Relaxed crystal structures

Ba8La4O11N (Pmm2), relaxed in r2SCAN:
{"group": "Pmm2", "cell": {"a": 7.563, "b": 5.383, "c": 11.649}, "sites": [["Ba", "2e", 0.2504, 0, 0.3318], ["Ba", "2e", 0.2498, 0, 0.6692], ["Ba", "1b", 0, 0.5, 0.834], ["Ba", "1b", 0, 0.5, 0.1701], ["Ba", "1d", 0.5, 0.5, 0.8328], ["Ba", "1d", 0.5, 0.5, 0.1668], ["La", "2e", 0.2444, 0, 0.0013], ["La", "1b", 0, 0.5, 0.5017], ["La", "1d", 0.5, 0.5, 0.5014], ["O", "1a", 0, 0, 0.5], ["O", "1c", 0.5, 0, 0.5023], ["O", "2f", 0.2532, 0.5, -0.0004], ["N", "1a", 0, 0, 0.1315], ["O", "1c", 0.5, 0, 0.1414], ["O", "1a", 0, 0, 0.8543], ["O", "1c", 0.5, 0, 0.8523], ["O", "2f", 0.2485, 0.5, 0.6399], ["O", "2f", 0.2518, 0.5, 0.3643]]}
